Relaxed structures from a DFT study of these cases:
- rutile TiO2 with 1 Sc for Ti and 1 Ta for Ti in 16 formula units; lowest arrangement found, stress-free
- anatase TiO2 with 1 Sc for Ti and 1 Ta for Ti in 16 formula units; lowest arrangement found, stress-free
- α-PbO2-type TiO2 with 1 Sc for Ti and 1 Ta for Ti in 16 formula units; lowest arrangement found, stress-free

They can include metastable forms, forms that only their symmetry keeps from distorting, and reference structures, such as a clean host or a free molecule. Many lattices were held, and may come from another functional. Learned potentials proposed many of the starting structures, and made any amorphous part.

A crystal, started in the rutile structure (ScTaTi14O32), loosely relaxed in PBEsol with the lattice free:
{"group": "Fmm2", "cell": {"a": 13.045, "b": 13.063, "c": 11.867}, "sites": [["O", "8c", 0, 0.1519, 0.1257], ["O", "8c", 0, 0.1528, 0.3751], ["O", "8c", 0, 0.1529, 0.8758], ["O", "8c", 0, 0.1576, 0.6251], ["O", "8d", 0.0991, 0, 0.0002], ["O", "8d", 0.0992, 0, 0.2503], ["O", "8d", 0.1, 0, 0.4907], ["O", "8d", 0.1003, 0, 0.7596], ["O", "16e", 0.1523, 0.2495, 0.2501], ["O", "16e", 0.1523, 0.2494, 0.0005], ["O", "16e", 0.2478, 0.0975, 0.6251], ["O", "16e", 0.2499, 0.0984, 0.875], ["Sc", "4a", 0, 0, 0.6248], ["Ta", "4a", 0, 0, 0.1246], ["Ti", "4a", 0, 0, 0.3773], ["Ti", "4a", 0, 0, 0.8721], ["Ti", "8b", 0.25, 0.25, 0.1187], ["Ti", "8b", 0.25, 0.25, 0.3687], ["Ti", "8c", 0, 0.247, 0.7493], ["Ti", "8c", 0, 0.2471, 0.4972], ["Ti", "8d", 0.2466, 0, 0.4915], ["Ti", "8d", 0.2468, 0, 0.7432]]}

A crystal, started in the rutile structure (ScTaTi14O32), loosely relaxed in PBEsol with the lattice free:
{"group": "Cm", "cell": {"a": 11.858, "b": 13.081, "c": 8.807, "beta": 132.29}, "sites": [["O", "2a", 0.0242, 0.5, 0.7993], ["O", "2a", 0.0308, 0, 0.7943], ["O", "2a", 0.2199, 0.5, 0.193], ["O", "2a", 0.2351, 0, 0.1987], ["O", "2a", 0.2652, 0.5, 0.7975], ["O", "2a", 0.2759, 0, 0.7983], ["O", "2a", 0.4654, 0.5, 0.2001], ["O", "2a", 0.4724, 0, 0.191], ["O", "4b", 0.0264, 0.251, 0.3023], ["O", "4b", 0.2206, 0.249, 0.6903], ["O", "4b", 0.2456, 0.0972, 0.4913], ["O", "4b", 0.2479, 0.1525, 0.9954], ["O", "4b", 0.2495, 0.3476, 0.9968], ["O", "4b", 0.2517, 0.4017, 0.5004], ["O", "4b", 0.2761, 0.2512, 0.3019], ["O", "4b", 0.4702, 0.2489, 0.6906], ["O", "4b", 0.497, 0.0992, 0.4961], ["O", "4b", 0.4982, 0.1504, 0.9956], ["O", "4b", 0.4984, 0.4021, 0.4968], ["O", "4b", 0.4985, 0.3417, 0.9971], ["Sc", "2a", 0.4999, 0.5, 0.9998], ["Ta", "2a", 0.1227, 0.5, 0.4972], ["Ti", "2a", 0.1178, 0, 0.488], ["Ti", "2a", 0.2455, 0, 0.9887], ["Ti", "2a", 0.2458, 0.5, 0.0008], ["Ti", "2a", 0.3637, 0, 0.4863], ["Ti", "2a", 0.3791, 0.5, 0.4995], ["Ti", "2a", 0.4941, 0, 0.9867], ["Ti", "4b", 0.1171, 0.2511, 0.9961], ["Ti", "4b", 0.2425, 0.2482, 0.4962], ["Ti", "4b", 0.3677, 0.2497, 0.9962], ["Ti", "4b", 0.4919, 0.2516, 0.4962]]}

A crystal, started in the rutile structure (ScTaTi14O32), loosely relaxed in PBEsol with the lattice free:
{"group": "Cm", "cell": {"a": 11.865, "b": 12.995, "c": 8.841, "beta": 132.14}, "sites": [["O", "2a", 0.0937, 0, 0.2048], ["O", "2a", 0.0942, 0.5, 0.2013], ["O", "2a", 0.1487, 0.5, 0.8114], ["O", "2a", 0.1567, 0, 0.8223], ["O", "2a", 0.3391, 0.5, 0.1911], ["O", "2a", 0.3488, 0, 0.207], ["O", "2a", 0.3994, 0.5, 0.813], ["O", "2a", 0.4018, 0, 0.8158], ["O", "4b", 0.0952, 0.2482, 0.7036], ["O", "4b", 0.1211, 0.4018, 0.5084], ["O", "4b", 0.1218, 0.3481, 0.0061], ["O", "4b", 0.1237, 0.1534, 0.0098], ["O", "4b", 0.1334, 0.1007, 0.5095], ["O", "4b", 0.1491, 0.2502, 0.3113], ["O", "4b", 0.3468, 0.2495, 0.7054], ["O", "4b", 0.3628, 0.3996, 0.5085], ["O", "4b", 0.3713, 0.3476, 0.0046], ["O", "4b", 0.3722, 0.1526, 0.0087], ["O", "4b", 0.3741, 0.098, 0.5073], ["O", "4b", 0.4, 0.2531, 0.3129], ["Sc", "2a", 0.4967, 0.5, 0.5063], ["Ta", "2a", 0.1237, 0, 0.0127], ["Ti", "2a", 0.1232, 0.5, 0.0107], ["Ti", "2a", 0.2425, 0.5, 0.5046], ["Ti", "2a", 0.2508, 0, 0.5119], ["Ti", "2a", 0.3638, 0.5, 0.0025], ["Ti", "2a", 0.3751, 0, 0.0063], ["Ti", "2a", 0.4976, 0, 0.5099], ["Ti", "4b", 0.1156, 0.2478, 0.4946], ["Ti", "4b", 0.2398, 0.2532, 0.9903], ["Ti", "4b", 0.3653, 0.253, 0.4961], ["Ti", "4b", 0.4877, 0.2467, 0.9908]]}

A crystal, started in the rutile structure (ScTaTi14O32), relaxed in PBEsol with the lattice free:
{"group": "Fmm2", "cell": {"a": 13.041, "b": 13.06, "c": 11.868}, "sites": [["O", "8c", 0, 0.1507, 0.4961], ["O", "8c", 0, 0.1523, 0.2456], ["O", "8c", 0, 0.1532, 0.7456], ["O", "8c", 0, 0.1584, 0.9956], ["O", "8d", 0.098, 0, 0.3721], ["O", "8d", 0.0989, 0, 0.6171], ["O", "8d", 0.1001, 0, 0.1311], ["O", "8d", 0.1015, 0, 0.8637], ["O", "16e", 0.1523, 0.2486, 0.371], ["O", "16e", 0.1523, 0.2495, 0.6209], ["O", "16e", 0.2478, 0.0977, 0.9962], ["O", "16e", 0.2495, 0.0983, 0.7462], ["Sc", "4a", 0, 0, 0.9983], ["Ta", "4a", 0, 0, 0.7432], ["Ti", "4a", 0, 0, 0.2465], ["Ti", "4a", 0, 0, 0.4913], ["Ti", "8b", 0.25, 0.25, 0.0021], ["Ti", "8b", 0.25, 0.25, 0.2521], ["Ti", "8c", 0, 0.2458, 0.3758], ["Ti", "8c", 0, 0.2469, 0.123], ["Ti", "8d", 0.2461, 0, 0.1292], ["Ti", "8d", 0.2496, 0, 0.3788]]}

A crystal, started in the rutile structure (ScTaTi14O32), relaxed in r2SCAN+rVV10 with the lattice free:
{"group": "Fmm2", "cell": {"a": 13.018, "b": 13.032, "c": 11.902}, "sites": [["O", "8c", 0, 0.1505, 0.4971], ["O", "8c", 0, 0.1522, 0.2465], ["O", "8c", 0, 0.1532, 0.747], ["O", "8c", 0, 0.1585, 0.9965], ["O", "8d", 0.098, 0, 0.373], ["O", "8d", 0.0989, 0, 0.6184], ["O", "8d", 0.1003, 0, 0.1319], ["O", "8d", 0.1015, 0, 0.8645], ["O", "16e", 0.1524, 0.2485, 0.372], ["O", "16e", 0.1524, 0.2494, 0.6219], ["O", "16e", 0.2477, 0.0975, 0.997], ["O", "16e", 0.2496, 0.0981, 0.7471], ["Sc", "4a", 0, 0, 0.9989], ["Ta", "4a", 0, 0, 0.744], ["Ti", "4a", 0, 0, 0.2472], ["Ti", "4a", 0, 0, 0.492], ["Ti", "8b", 0.25, 0.25, 0.2482], ["Ti", "8b", 0.25, 0.25, 0.4982], ["Ti", "8c", 0, 0.2458, 0.3749], ["Ti", "8c", 0, 0.2472, 0.1221], ["Ti", "8d", 0.246, 0, 0.1257], ["Ti", "8d", 0.2496, 0, 0.3752]]}

A crystal, started in the rutile structure (ScTaTi14O32), relaxed in LDA with the lattice free:
{"group": "Fmm2", "cell": {"a": 12.929, "b": 12.935, "c": 11.775}, "sites": [["O", "8c", 0, 0.1505, 0.498], ["O", "8c", 0, 0.1519, 0.247], ["O", "8c", 0, 0.1535, 0.7474], ["O", "8c", 0, 0.158, 0.9965], ["O", "8d", 0.0982, 0, 0.3733], ["O", "8d", 0.0993, 0, 0.6182], ["O", "8d", 0.1005, 0, 0.1322], ["O", "8d", 0.1016, 0, 0.8654], ["O", "16e", 0.1522, 0.2485, 0.3724], ["O", "16e", 0.1522, 0.2495, 0.6223], ["O", "16e", 0.2479, 0.0977, 0.9973], ["O", "16e", 0.2495, 0.0982, 0.7474], ["Sc", "4a", 0, 0, 0.9995], ["Ta", "4a", 0, 0, 0.7443], ["Ti", "4a", 0, 0, 0.2475], ["Ti", "4a", 0, 0, 0.4922], ["Ti", "8b", 0.25, 0.25, 0.2475], ["Ti", "8b", 0.25, 0.25, 0.4975], ["Ti", "8c", 0, 0.2458, 0.3747], ["Ti", "8c", 0, 0.2471, 0.122], ["Ti", "8d", 0.2462, 0, 0.123], ["Ti", "8d", 0.2495, 0, 0.3727]]}

A crystal, started in the columbite structure (32 O, 1 Sc, 1 Ta and 14 Ti atoms), loosely relaxed in PBEsol with the lattice free:
48
Lattice="4.5679 5.5227 0.0099 4.5698 -5.5243 0.0043 -0.0153 -0.005 -9.8149" pbc="T T T"
O 3.316 -3.439 -9.435
O 3.518 -0.679 -9.43
O 8.108 -0.648 -9.421
O 3.311 2.087 -9.426
Ti 6.835 -1.775 -8.652
Ti 4.532 -4.576 -8.62
Ti 2.274 -1.801 -8.566
Ti 4.598 0.963 -8.647
O 5.666 -0.625 -7.877
O 1.032 -0.647 -7.755
O 5.775 2.091 -7.773
O 5.772 -3.393 -7.741
O 3.232 -2.178 -7.024
O 8.096 0.644 -6.956
O 3.526 0.669 -7.019
O 3.324 3.422 -6.975
Ti 6.868 1.807 -6.161
Sc 4.588 -0.958 -6.144
Ta 2.29 1.814 -6.112
Ti 4.56 4.551 -6.128
O 1.029 0.631 -5.299
O 5.64 0.697 -5.266
O 5.803 3.437 -5.302
O 5.913 -2.167 -5.222
O 3.349 -3.397 -4.53
O 8.101 -0.651 -4.492
O 3.388 2.101 -4.487
O 3.479 -0.611 -4.427
Ti 2.289 -1.778 -3.707
Ti 4.632 0.935 -3.659
Ti 4.537 -4.537 -3.635
Ti 6.886 -1.779 -3.625
O 1.037 -0.653 -2.851
O 5.827 -3.437 -2.84
O 5.622 -0.66 -2.842
O 5.827 2.099 -2.839
O 3.334 -2.112 -2.064
O 8.097 0.654 -2.052
O 3.546 0.646 -2.026
O 3.349 3.401 -2.032
Ti 4.54 -0.987 -1.224
Ti 2.309 1.772 -1.23
Ti 6.85 1.81 -1.229
Ti 4.612 4.538 -1.23
O 5.818 -2.111 -0.415
O 1.051 0.647 -0.394
O 5.624 0.656 -0.435
O 5.814 3.4 -0.407

A crystal, started in the columbite structure (ScTaTi14O32), loosely relaxed in PBEsol with the lattice free:
{"group": "C2", "cell": {"a": 9.139, "b": 11.042, "c": 9.822, "beta": 90.28}, "sites": [["O", "4c", 0.1125, 0.4398, 0.918], ["O", "4c", 0.1128, 0.0583, 0.165], ["O", "4c", 0.1134, 0.9405, 0.4153], ["O", "4c", 0.1141, 0.9397, 0.9158], ["O", "4c", 0.1148, 0.0569, 0.6674], ["O", "4c", 0.1149, 0.5599, 0.1646], ["O", "4c", 0.1173, 0.436, 0.4123], ["O", "4c", 0.1182, 0.5551, 0.6767], ["O", "4c", 0.131, 0.309, 0.665], ["O", "4c", 0.1325, 0.8068, 0.6642], ["O", "4c", 0.1346, 0.1919, 0.9174], ["O", "4c", 0.1348, 0.69, 0.9167], ["O", "4c", 0.1372, 0.3095, 0.1646], ["O", "4c", 0.1375, 0.8092, 0.164], ["O", "4c", 0.1377, 0.1899, 0.4134], ["O", "4c", 0.1467, 0.6962, 0.4091], ["Sc", "2b", 0, 0.5857, 0.5], ["Ta", "2b", 0, 0.0857, 0.5], ["Ti", "2a", 0, 0.089, 0], ["Ti", "2a", 0, 0.5859, 0], ["Ti", "4c", 0.0017, 0.4117, 0.2518], ["Ti", "4c", 0.0025, 0.9089, 0.7564], ["Ti", "4c", 0.2444, 0.3376, 0.0006], ["Ti", "4c", 0.2459, 0.6601, 0.7555], ["Ti", "4c", 0.2462, 0.665, 0.2482], ["Ti", "4c", 0.2482, 0.835, 0.4977]]}

A crystal, started in the columbite structure (32 O, 1 Sc, 1 Ta and 14 Ti atoms), loosely relaxed in PBEsol with the lattice free:
48
Lattice="4.5702 5.525 0.0108 4.5621 -5.5182 0.0085 -0.0208 -0.002 -9.8233" pbc="T T T"
O 8.076 -0.628 -9.451
O 3.347 -3.37 -9.399
O 3.513 -0.638 -9.392
O 3.316 2.127 -9.419
Ti 4.611 -4.546 -8.566
Ti 6.825 -1.754 -8.623
Ti 2.308 -1.746 -8.538
Ti 4.523 1.011 -8.546
O 5.789 -3.376 -7.779
O 1.026 -0.623 -7.764
O 5.589 -0.635 -7.795
O 5.804 2.131 -7.769
O 3.315 -2.078 -6.971
O 3.504 0.693 -6.972
O 8.098 0.669 -6.967
O 3.313 3.455 -6.994
Ti 4.585 -0.941 -6.147
Ti 6.846 1.798 -6.141
Ti 2.281 1.852 -6.129
Ti 4.528 4.563 -6.139
O 5.649 0.633 -5.416
O 5.773 -2.074 -5.313
O 1.04 0.667 -5.33
O 5.787 3.419 -5.302
O 3.501 -0.671 -4.562
O 3.234 2.204 -4.58
O 3.321 -3.416 -4.519
O 8.093 -0.625 -4.504
Ti 4.607 -4.525 -3.736
Ti 2.263 -1.771 -3.732
Ti 6.864 -1.785 -3.685
Sc 4.55 0.958 -3.695
O 1.057 -0.635 -2.871
O 5.812 -3.413 -2.849
O 5.64 -0.666 -2.801
O 5.878 2.208 -2.804
O 3.363 -2.086 -2.054
O 8.129 0.652 -2.057
O 3.36 3.419 -2.076
O 3.494 0.635 -1.946
Ti 4.569 -0.942 -1.223
Ti 2.292 1.801 -1.228
Ta 6.88 1.829 -1.21
Ti 4.589 4.558 -1.232
O 5.821 -2.071 -0.393
O 1.046 0.669 -0.397
O 5.615 0.674 -0.368
O 5.841 3.45 -0.376

A crystal, started in the columbite structure (ScTaTi14O32), loosely relaxed in PBEsol with the lattice free:
{"group": "C2", "cell": {"a": 9.135, "b": 11.042, "c": 9.823, "beta": 90.38}, "sites": [["O", "4c", 0.1124, 0.5586, 0.4181], ["O", "4c", 0.1127, 0.9417, 0.1662], ["O", "4c", 0.1127, 0.9408, 0.6651], ["O", "4c", 0.1137, 0.0586, 0.9151], ["O", "4c", 0.1146, 0.0593, 0.4149], ["O", "4c", 0.1169, 0.5627, 0.9136], ["O", "4c", 0.1176, 0.4399, 0.6658], ["O", "4c", 0.1183, 0.444, 0.1771], ["O", "4c", 0.1323, 0.6906, 0.1668], ["O", "4c", 0.1339, 0.1924, 0.163], ["O", "4c", 0.1347, 0.8075, 0.4175], ["O", "4c", 0.1348, 0.8112, 0.9158], ["O", "4c", 0.136, 0.1892, 0.6622], ["O", "4c", 0.1361, 0.6892, 0.6653], ["O", "4c", 0.1377, 0.3072, 0.4141], ["O", "4c", 0.1466, 0.3024, 0.9086], ["Sc", "2a", 0, 0.4122, 0], ["Ta", "2b", 0, 0.4117, 0.5], ["Ti", "2a", 0, 0.9143, 0], ["Ti", "2b", 0, 0.9106, 0.5], ["Ti", "4c", 0.0005, 0.0893, 0.2525], ["Ti", "4c", 0.0037, 0.5884, 0.7556], ["Ti", "4c", 0.244, 0.8341, 0.2471], ["Ti", "4c", 0.2451, 0.1641, 0.9972], ["Ti", "4c", 0.246, 0.8389, 0.7545], ["Ti", "4c", 0.2473, 0.6616, 0.5011]]}

A crystal, started in the columbite structure (32 O, 1 Sc, 1 Ta and 14 Ti atoms), loosely relaxed in PBEsol with the lattice free:
48
Lattice="4.5717 5.525 0.0145 4.5641 -5.5187 0.0173 -0.0343 0.0025 -9.8187" pbc="T T T"
O 3.282 -3.426 -9.419
O 3.464 -0.661 -9.411
O 8.062 -0.636 -9.414
O 3.271 2.11 -9.424
Ti 4.529 -4.554 -8.578
Ti 2.191 -1.787 -8.585
Ti 6.839 -1.762 -8.57
Ti 4.515 0.985 -8.581
O 5.619 -0.597 -7.88
O 0.984 -0.632 -7.765
O 5.734 2.118 -7.762
O 5.736 -3.376 -7.727
O 3.183 -2.168 -7.029
O 3.469 0.708 -6.994
O 3.293 3.45 -6.966
O 8.059 0.661 -6.94
Sc 4.548 -0.965 -6.179
Ti 2.203 1.818 -6.153
Ti 6.863 1.854 -6.172
Ti 4.529 4.557 -6.101
O 1.012 0.655 -5.314
O 5.622 0.684 -5.275
O 5.773 3.439 -5.268
O 5.867 -2.165 -5.228
O 3.314 -3.391 -4.527
O 8.072 -0.638 -4.477
O 3.321 2.119 -4.507
O 3.469 -0.616 -4.42
Ti 4.539 -4.526 -3.667
Ti 2.262 -1.785 -3.666
Ti 6.823 -1.799 -3.675
Ta 4.563 0.956 -3.657
O 1.021 -0.649 -2.854
O 5.795 -3.425 -2.821
O 5.589 -0.657 -2.825
O 5.821 2.126 -2.814
O 3.333 3.403 -2.053
O 3.321 -2.096 -2.044
O 3.497 0.653 -2.008
O 8.082 0.665 -2.04
Ti 4.528 -0.995 -1.156
Ti 2.241 1.818 -1.191
Ti 6.862 1.786 -1.156
Ti 4.551 4.539 -1.238
O 5.802 -2.11 -0.387
O 1.03 0.658 -0.386
O 5.588 0.665 -0.421
O 5.794 3.41 -0.402

A crystal, started in the columbite structure (32 O, 1 Sc, 1 Ta and 14 Ti atoms), relaxed in PBEsol with the lattice free:
48
Lattice="4.5698 5.5224 0.0157 4.5643 -5.5178 0.0166 -0.0349 0.0008 -9.8222" pbc="T T T"
O 3.28 -3.423 -9.41
O 8.042 -0.669 -9.392
O 3.507 -0.641 -9.412
O 3.265 2.103 -9.435
Ti 4.522 -4.554 -8.57
Ti 2.266 -1.78 -8.571
Ti 6.804 -1.8 -8.559
Ta 4.543 0.978 -8.561
O 1.063 -0.616 -7.868
O 5.74 -3.42 -7.744
O 5.562 -0.635 -7.738
O 5.778 2.151 -7.693
O 8.045 0.698 -6.965
O 3.215 3.337 -7.037
O 3.316 -2.08 -6.943
O 3.48 0.641 -6.929
Ti 4.524 -0.983 -6.052
Ti 2.225 1.846 -6.126
Sc 4.552 4.558 -6.13
Ti 6.868 1.806 -6.017
O 5.797 -2.095 -5.274
O 1.048 0.687 -5.26
O 5.592 0.652 -5.281
O 5.897 3.349 -5.212
O 3.356 -3.426 -4.467
O 3.52 -0.645 -4.471
O 3.33 2.133 -4.513
O 8.04 -0.614 -4.379
Ti 2.25 -1.804 -3.665
Ti 4.555 0.993 -3.652
Ti 4.572 -4.588 -3.649
Ti 6.873 -1.785 -3.638
O 5.798 -3.423 -2.823
O 1.037 -0.669 -2.825
O 5.595 -0.651 -2.829
O 5.81 2.094 -2.806
O 3.327 -2.128 -2.019
O 3.524 0.656 -2.042
O 8.097 0.655 -1.989
O 3.322 3.414 -2.035
Ti 4.583 -0.995 -1.253
Ti 2.229 1.778 -1.258
Ti 6.904 1.814 -1.21
Ti 4.564 4.529 -1.178
O 5.787 -2.116 -0.392
O 5.629 0.646 -0.368
O 1.029 0.653 -0.418
O 5.803 3.409 -0.353

A crystal, started in the columbite structure (32 O, 1 Sc, 1 Ta and 14 Ti atoms), loosely relaxed in r2SCAN+rVV10 with the lattice free:
48
Lattice="4.5667 5.5228 0.0155 4.5625 -5.5193 0.0163 -0.0343 0.0007 -9.8333" pbc="T T T"
O 3.282 -3.42 -9.422
O 8.036 -0.667 -9.404
O 3.503 -0.637 -9.424
O 3.267 2.106 -9.448
Ti 4.519 -4.555 -8.58
Ti 2.266 -1.778 -8.582
Ti 6.799 -1.8 -8.57
Ta 4.539 0.982 -8.57
O 1.068 -0.613 -7.873
O 5.732 -3.418 -7.751
O 5.562 -0.63 -7.746
O 5.77 2.155 -7.7
O 3.216 3.33 -7.051
O 3.317 -2.086 -6.952
O 8.036 0.691 -6.976
O 3.476 0.637 -6.942
Ti 4.524 -0.984 -6.061
Ti 2.222 1.843 -6.132
Sc 4.549 4.55 -6.137
Ti 6.868 1.804 -6.027
O 5.792 -2.1 -5.28
O 5.593 0.648 -5.286
O 1.053 0.682 -5.264
O 5.89 3.343 -5.212
O 3.361 -3.423 -4.476
O 3.517 -0.641 -4.479
O 3.334 2.14 -4.522
O 8.031 -0.61 -4.386
Ti 4.571 -4.587 -3.654
Ti 2.25 -1.803 -3.669
Ti 4.553 0.996 -3.658
Ti 6.87 -1.782 -3.642
O 5.793 -3.419 -2.825
O 1.04 -0.665 -2.826
O 5.596 -0.647 -2.828
O 5.805 2.098 -2.807
O 3.329 -2.132 -2.023
O 3.519 0.652 -2.047
O 8.089 0.65 -1.994
O 3.323 3.409 -2.039
Ti 4.58 -0.996 -1.253
Ti 2.228 1.776 -1.26
Ti 6.9 1.811 -1.21
Ti 4.562 4.528 -1.18
O 5.779 -2.121 -0.391
O 1.032 0.648 -0.416
O 5.627 0.643 -0.363
O 5.796 3.403 -0.351

A crystal, started in the columbite structure (32 O, 1 Sc, 1 Ta and 14 Ti atoms), loosely relaxed in LDA with the lattice free:
48
Lattice="4.5349 5.4681 0.0171 4.5295 -5.4637 0.0184 -0.0383 0.0011 -9.7519" pbc="T T T"
O 3.23 2.089 -9.372
O 3.25 -3.386 -9.339
O 7.977 -0.658 -9.321
O 3.478 -0.633 -9.343
Ti 4.486 -4.518 -8.507
Ti 2.25 -1.771 -8.508
Ti 6.745 -1.787 -8.497
Ta 4.502 0.974 -8.496
O 1.05 -0.606 -7.812
O 5.694 -3.383 -7.687
O 5.516 -0.628 -7.678
O 5.738 2.134 -7.63
O 3.197 3.296 -6.99
O 3.288 -2.066 -6.89
O 3.449 0.626 -6.874
O 7.981 0.685 -6.912
Ti 2.203 1.83 -6.082
Sc 4.516 4.51 -6.085
Ti 4.489 -0.967 -6.007
Ti 6.82 1.793 -5.972
O 5.753 -2.076 -5.236
O 5.546 0.642 -5.244
O 1.038 0.676 -5.222
O 5.847 3.315 -5.172
O 3.302 2.114 -4.481
O 3.329 -3.384 -4.429
O 3.492 -0.633 -4.433
O 7.978 -0.603 -4.346
Ti 4.533 -4.552 -3.621
Ti 2.235 -1.791 -3.636
Ti 6.817 -1.776 -3.612
Ti 4.52 0.979 -3.627
O 5.752 -3.382 -2.806
O 1.028 -0.658 -2.802
O 5.551 -0.639 -2.811
O 5.765 2.077 -2.783
O 3.3 -2.106 -2.003
O 3.499 0.647 -2.023
O 8.036 0.644 -1.97
O 3.294 3.377 -2.02
Ti 2.21 1.769 -1.252
Ti 4.547 -0.975 -1.243
Ti 6.847 1.803 -1.196
Ti 4.528 4.491 -1.169
O 5.743 -2.096 -0.388
O 1.019 0.643 -0.416
O 5.586 0.634 -0.365
O 5.758 3.368 -0.345
